Relaxed surfaces of BOF (Pca21)

Miller indices refer to the conventional cell with roughly a = 4.6 Å, b = 5.8 Å, c = 4.1 Å. A slab's termination, or an adsorbate's site, needn't be the most stable one. Unless it was free, the lattice is the bulk crystal's, which may come from another functional.

A (010) slab (8 B, 8 F and 8 O atoms), relaxed in r2SCAN:
24
Lattice="4.1356 0 0 0 4.6257 0 0 0 23.005" pbc="T T F"
F 4.104 2.393 6.591
F 2.036 4.545 6.591
B 3.873 2.743 7.854
B 1.805 4.196 7.854
O 2.428 2.87 8.19
O 0.361 4.068 8.19
O 2.428 0.557 8.82
O 0.361 1.756 8.82
B 3.872 0.43 9.154
B 1.804 1.883 9.154
F 4.105 0.08 10.418
F 2.037 2.233 10.418
F 4.105 2.392 12.587
F 2.037 4.546 12.587
B 3.872 2.742 13.851
B 1.804 4.196 13.851
O 2.428 2.87 14.186
O 0.361 4.068 14.186
O 2.428 0.557 14.815
O 0.361 1.756 14.815
B 3.873 0.43 15.151
B 1.805 1.883 15.151
F 4.104 0.08 16.414
F 2.036 2.232 16.414
